Relaxed surfaces of YB4 (P4/mbm)

Miller indices refer to the conventional cell with roughly a = 7.1 Å, c = 4.0 Å. A slab's termination, or an adsorbate's site, needn't be the most stable one. Unless it was free, the lattice is the bulk crystal's, which may come from another functional.

A (221) slab (80 B and 20 Y atoms), relaxed in r2SCAN with the first 37 atoms held:
100
Lattice="10.0448 0 0 5.0224 9.4762 0 0 0 25.4623" pbc="T T F"
B 5.022 1.438 10.792
B 10.045 1.438 10.792
B 3.947 2.814 10.839
B 11.121 2.814 10.839
Y 2.511 0.383 10.939
B 6.657 7.187 11.424
B 8.41 7.187 11.424
Y 7.534 4.515 11.909
B 6.098 2.084 12.008
B 8.969 2.084 12.008
B 5.022 3.46 12.056
B 10.045 3.46 12.056
B 12.556 6.722 12.167
B 4.333 1.879 12.336
B 10.734 1.879 12.336
Y 10.728 8.891 12.489
Y 14.384 8.891 12.489
B 5.712 6.426 12.641
B 9.356 6.426 12.641
B 7.534 1.583 12.81
B 5.022 4.845 12.921
B 10.045 4.845 12.921
B 3.947 6.221 12.969
B 11.121 6.221 12.969
Y 2.511 3.79 13.068
B 1.635 1.118 13.553
B 3.388 1.118 13.553
Y 7.534 7.922 14.038
B 6.098 5.491 14.138
B 8.969 5.491 14.138
B 5.022 6.867 14.185
B 10.045 6.867 14.185
B 7.534 0.653 14.297
B 4.333 5.286 14.466
B 10.734 5.286 14.466
Y 5.706 2.822 14.618
Y 9.361 2.822 14.618
B 5.025 6.053 7.819
B 10.043 6.053 7.819
Y 12.556 7.082 7.819
B 4.009 4.78 7.891
B 11.058 4.78 7.891
B 2.511 0.217 8.234
B 5.621 4.585 8.191
B 9.446 4.585 8.191
Y 4.344 2.189 8.322
Y 10.723 2.189 8.322
B 10.736 9.161 8.381
B 14.376 9.161 8.381
B 2.511 4.288 8.498
B 5.064 7.571 8.474
B 10.003 7.571 8.474
B 6.101 8.958 8.677
B 8.967 8.958 8.677
Y 7.534 6.409 8.782
B 6.672 3.775 9.257
B 8.396 3.775 9.257
Y 7.534 1.072 9.734
B 11.093 8.144 9.844
B 14.019 8.144 9.844
B 5.026 0.059 9.915
B 10.042 0.059 9.915
B 2.511 3.327 10.027
B 5.704 7.939 10.165
B 9.364 7.939 10.165
Y 4.334 5.548 10.442
Y 10.733 5.548 10.442
B 5.726 3.017 10.502
B 9.342 3.017 10.502
B 12.556 7.633 10.624
B 0.696 0.381 14.808
B 4.326 0.381 14.808
B 7.534 4.976 14.963
B 6.066 0.178 15.119
B 9.001 0.178 15.119
B 5.016 8.256 15.07
B 10.051 8.256 15.07
Y 12.556 7.179 15.172
B 3.378 4.508 15.689
B 11.69 4.508 15.689
Y 2.511 1.931 16.196
B 6.126 8.861 16.282
B 8.941 8.861 16.282
B 4.96 0.799 16.451
B 10.107 0.799 16.451
B 7.534 4.058 16.515
B 10.651 8.679 16.641
B 14.461 8.679 16.641
Y 5.7 6.124 16.662
Y 9.368 6.124 16.662
B 7.534 8.124 16.744
B 4.416 3.763 16.82
B 10.651 3.763 16.82
B 6.027 3.565 17.134
B 9.041 3.565 17.134
Y 7.534 1.181 17.218
B 5.013 2.288 17.165
B 10.054 2.288 17.165
B 11.808 8.047 17.585
B 13.304 8.047 17.585

A (221) slab (80 B and 20 Y atoms), relaxed in r2SCAN:
100
Lattice="10.0448 0 0 5.0224 9.4762 0 0 0 25.9475" pbc="T T F"
B 5.032 3.338 8.308
B 10.035 3.338 8.308
Y 7.533 4.173 8.287
B 7.533 6.709 8.306
B 6.014 2.049 8.37
B 9.053 2.049 8.37
B 4.41 1.877 8.689
B 10.657 1.877 8.689
B 12.556 6.968 8.667
B 5.961 6.419 8.829
B 9.105 6.419 8.829
B 5.014 4.865 8.947
B 10.053 4.865 8.948
Y 10.737 9.026 8.85
Y 14.375 9.026 8.851
B 7.534 1.552 8.962
B 3.998 6.282 9.077
B 11.069 6.282 9.078
Y 2.511 3.74 9.244
B 1.644 1.098 9.777
B 3.379 1.098 9.777
B 6.109 5.447 10.333
B 8.958 5.447 10.334
B 5.077 6.869 10.349
B 9.99 6.869 10.349
B 7.534 0.628 10.515
Y 7.534 8 10.461
B 4.371 5.282 10.584
B 10.696 5.283 10.584
Y 5.698 2.862 10.933
Y 9.369 2.862 10.933
B 0.679 0.354 11.007
B 4.344 0.354 11.007
B 7.534 4.92 11.136
B 6.111 0.138 11.345
B 8.956 0.138 11.345
B 5.018 8.226 11.281
B 10.049 8.226 11.281
Y 12.556 7.17 11.43
B 3.4 4.527 11.824
B 11.667 4.527 11.824
Y 2.511 1.857 12.375
B 6.081 8.889 12.501
B 8.986 8.889 12.501
B 5.04 0.798 12.551
B 10.027 0.797 12.551
B 7.534 4.039 12.647
B 10.746 8.673 12.852
B 14.366 8.673 12.852
Y 5.686 6.229 12.974
Y 9.381 6.229 12.974
B 4.321 3.785 13.096
B 10.746 3.785 13.096
B 7.534 8.419 13.3
B 5.005 2.184 13.397
B 10.062 2.184 13.397
B 6.081 3.569 13.447
B 8.986 3.569 13.447
Y 7.534 1.125 13.573
B 11.667 7.931 14.123
B 13.445 7.931 14.123
Y 12.556 5.287 14.518
B 3.934 2.843 14.602
B 11.134 2.843 14.602
B 5.018 4.231 14.666
B 10.049 4.231 14.666
B 7.534 7.538 14.812
B 5.701 2.627 14.941
B 9.366 2.627 14.941
Y 0.676 0.12 15.015
Y 4.346 0.12 15.015
B 2.511 2.353 15.433
B 4.371 7.175 15.364
B 10.696 7.175 15.364
Y 7.534 4.457 15.486
B 5.077 5.588 15.598
B 9.991 5.588 15.598
B 6.109 7.01 15.614
B 8.958 7.01 15.614
B 6.666 1.883 16.17
B 8.401 1.883 16.17
Y 12.556 8.717 16.703
B 3.998 6.176 16.87
B 11.069 6.176 16.87
B 2.511 1.43 16.985
B 5.014 7.593 17
B 10.053 7.593 17
Y 4.33 3.431 17.097
Y 10.737 3.431 17.097
B 5.962 6.039 17.118
B 9.106 6.038 17.118
B 5.635 1.104 17.258
B 9.433 1.104 17.258
B 12.556 5.489 17.281
B 0.991 0.932 17.578
B 4.031 0.932 17.578
B 7.534 5.749 17.642
B 5.032 9.119 17.64
B 10.036 9.119 17.64
Y 7.534 8.284 17.661

A (111) slab (64 B and 16 Y atoms), relaxed in r2SCAN:
80
Lattice="8.1604 0 0 1.9783 7.917 0 0 0 27.8499" pbc="T T F"
Y 4.841 2.902 7.943
B 3.137 1.138 8.21
B 6.938 6.712 8.267
B 2.396 2.599 8.421
B 6.629 5.122 8.496
B 8.198 5.586 8.489
B 1.571 1.206 8.578
B 4.605 0.364 8.689
Y 4.276 6.533 8.928
B 2.649 4.136 9.136
B 1.544 5.467 9.207
Y 8.207 3.185 9.646
B 0.605 0.526 9.71
B 5.674 1.25 9.793
B 5.781 4.465 9.777
B 4.097 4.079 10.111
B 1.833 6.929 10.082
B 7.162 0.592 10.32
B 5.414 2.851 10.383
Y 3.055 1.504 10.901
Y 7.273 6.552 10.893
B 4.961 5.228 11.184
B 3.162 7.51 11.178
B 0.345 1.144 11.399
B 6.29 4.028 11.428
B 4.605 3.603 11.72
B 9.656 7.543 11.684
B 4.644 6.824 11.765
Y 2.236 4.935 11.953
B 0.671 2.577 12.322
B 7.753 3.977 12.33
Y 6.171 1.628 12.791
B 5.73 7.661 12.9
B 3.812 2.978 12.995
B 8.878 6.933 12.988
B 2.128 2.533 13.246
B 8.049 5.401 13.259
B 3.456 1.327 13.511
B 7.192 6.982 13.508
Y 1.102 0.004 13.927
Y 5.327 5.016 13.923
B 2.973 3.693 14.339
B 9.376 5.956 14.342
B 4.302 2.487 14.604
B 8.52 7.536 14.591
B 2.618 2.043 14.855
B 7.69 6.005 14.862
B 2.678 5.276 14.95
Y 8.419 3.393 15.059
B 6.837 1.043 15.52
B 5.759 2.444 15.528
Y 4.194 0.085 15.897
B 1.825 1.418 16.13
B 3.763 6.113 16.085
B 6.912 5.394 16.166
B 8.3 0.992 16.422
B 6.084 3.876 16.451
B 5.246 5.428 16.672
B 3.446 7.709 16.666
Y 3.374 3.516 16.949
Y 9.295 6.385 16.956
B 1.015 2.169 17.467
B 7.428 4.429 17.53
B 2.332 0.941 17.739
B 6.575 6.009 17.768
B 0.649 0.555 18.073
B 8.916 3.77 18.057
B 5.825 4.494 18.14
Y 6.383 1.835 18.203
B 6.864 7.471 18.643
B 3.78 0.885 18.714
Y 4.131 6.405 18.922
B 1.825 4.656 19.161
B 4.859 3.815 19.272
B 4.034 2.422 19.429
B 8.37 7.352 19.361
B 9.939 7.815 19.354
B 3.292 3.882 19.64
B 9.631 6.226 19.582
Y 1.588 2.118 19.907

A (201) slab (64 B and 16 Y atoms), relaxed in r2SCAN:
80
Lattice="7.1028 0 0 0 10.7249 0 0 0 25.5341" pbc="T T F"
B 5.897 4.411 7.708
B 4.757 9.773 7.708
Y 5.701 1.646 7.989
Y 4.953 7.008 7.989
B 4.365 4.199 8.193
B 0.014 5.351 8.192
B 6.289 9.561 8.193
B 3.538 10.713 8.192
B 0.176 3.739 8.444
B 3.375 9.101 8.444
B 3.749 2.999 9.142
B 6.905 8.362 9.142
B 3.445 1.301 9.187
B 0.106 6.664 9.187
B 0.571 2.604 9.632
B 2.981 7.967 9.632
Y 2.217 5.182 9.747
Y 1.334 10.545 9.747
B 2.251 2.354 9.882
B 1.3 7.716 9.882
B 4.732 1.957 10.32
B 5.922 7.319 10.32
B 6.434 1.756 10.575
Y 5.801 4.556 10.555
B 4.22 7.119 10.575
Y 4.853 9.919 10.555
B 3.501 3.06 10.881
B 0.051 8.422 10.881
B 3.242 1.326 11.009
B 0.309 6.689 11.009
B 6.824 0.642 11.833
B 3.831 6.004 11.833
B 3.537 4.273 11.971
B 0.014 9.635 11.971
B 2.92 0.224 12.288
B 0.631 5.587 12.288
Y 1.285 2.819 12.412
Y 2.266 8.181 12.412
B 2.31 5.36 12.55
B 1.241 10.722 12.55
B 4.793 4.989 12.984
B 5.862 10.351 12.984
Y 4.836 2.167 13.123
Y 5.818 7.53 13.123
B 6.472 4.762 13.246
B 4.183 10.124 13.246
B 7.089 0.713 13.563
B 3.565 6.076 13.563
B 3.272 4.344 13.702
B 0.279 9.707 13.702
B 6.793 3.66 14.526
B 3.861 9.022 14.526
B 7.052 1.926 14.653
B 3.602 7.289 14.653
Y 2.25 0.43 14.979
B 2.883 3.23 14.959
Y 1.301 5.792 14.979
B 0.669 8.592 14.959
B 1.181 3.029 15.214
B 2.37 8.392 15.214
B 5.802 2.632 15.652
B 4.852 7.995 15.652
Y 4.886 5.166 15.787
Y 5.768 10.529 15.787
B 4.122 2.382 15.902
B 6.532 7.744 15.902
B 6.996 3.685 16.347
B 3.658 9.047 16.347
B 0.198 1.987 16.392
B 3.354 7.349 16.392
B 3.728 1.247 17.09
B 6.926 6.61 17.09
B 0.814 0.787 17.341
B 7.089 4.998 17.342
B 2.738 6.15 17.341
B 3.565 10.361 17.342
Y 2.15 3.34 17.545
Y 1.402 8.703 17.545
B 2.346 0.575 17.826
B 1.206 5.938 17.826

A (211) slab (80 B and 20 Y atoms), relaxed in r2SCAN:
100
Lattice="8.1604 0 0 -3.9566 9.9684 0 0 0 27.2106" pbc="T T F"
B 0.999 9.374 7.683
B 1.843 7.793 7.858
B 1.173 2.547 8.109
B -0.365 3.033 8.143
Y 2.262 0.035 8.246
B -0.022 1.439 8.27
B 0.162 7.966 8.317
B -1.378 7.317 8.368
Y 1.064 5.317 8.562
Y 5.452 1.848 8.738
B 2.686 2.926 8.728
B 3.763 4.1 8.697
B 2.347 9.182 8.803
B -1.267 4.114 8.994
B -1.643 5.837 9.056
Y 4.163 7.274 9.087
B 7.739 0.077 9.2
B 5.229 4.601 9.201
B 0.673 9.273 9.384
B 1.477 7.791 9.607
B 2.997 1.867 10.107
B 3.813 0.342 10.36
B -0.775 5.036 10.463
B -3.299 9.591 10.515
B 6.079 3.838 10.607
B 5.716 5.552 10.586
Y 0.211 2.465 10.758
B 2.132 0.445 10.866
B 1.777 6.686 10.892
Y -0.867 7.747 11.06
B 4.305 1.697 11.343
Y 3.339 4.403 11.319
B 0.687 5.379 11.315
B 4.92 6.549 11.608
B 4.564 8.271 11.576
Y 2.211 9.672 11.588
B 5.776 2.519 11.669
B 3.239 7.046 11.726
B 2.628 1.824 11.823
B 3.449 0.291 12.078
B 0.986 4.318 12.636
B 1.831 2.799 12.858
B 6.843 2.068 13.008
B -2.747 7.518 12.986
Y -1.704 4.895 13.143
B 4.101 6.302 13.139
B 3.741 8.016 13.099
B 0.15 2.9 13.369
B -0.203 9.18 13.389
Y 1.097 0.252 13.498
Y 1.376 6.803 13.713
B 2.323 4.154 13.841
B -1.281 7.843 13.821
B 6.532 0.753 14.072
Y 4.177 2.159 14.068
B 2.936 9.007 14.111
B 3.79 4.987 14.202
B 1.263 9.505 14.225
B 0.642 4.256 14.353
B 1.487 2.736 14.575
B -0.976 6.764 15.133
B -0.155 5.23 15.387
B 7.394 0.008 15.485
B 4.857 4.535 15.542
B 5.713 0.506 15.603
Y 4.466 7.351 15.622
B 2.112 8.752 15.634
B 1.786 1.676 15.895
Y -0.866 2.652 15.892
B -1.832 5.357 15.868
Y -0.617 9.276 16.15
B 0.696 0.368 16.319
B 0.341 6.61 16.344
Y 2.262 4.59 16.453
B 4.918 1.503 16.624
B 4.555 3.217 16.603
B 3.248 2.018 16.748
B 1.815 7.432 16.696
B -1.34 6.713 16.851
B -0.525 5.188 17.104
B -2.96 9.232 17.604
B -2.157 7.75 17.827
B 5.405 2.453 18.009
B 2.894 6.977 18.011
Y 2.514 9.749 18.124
B 4.116 1.217 18.155
B 3.74 2.94 18.216
B 4.329 7.841 18.407
B 6.87 2.955 18.514
B -0.213 4.128 18.483
Y 5.181 5.206 18.472
Y 1.409 1.737 18.649
B -0.105 9.706 18.843
B 2.495 5.616 18.941
B -1.646 9.057 18.894
Y 0.211 7.02 18.965
B 2.837 4.021 19.067
B 1.3 4.508 19.101
B -3.326 9.23 19.352
B -2.483 7.649 19.527
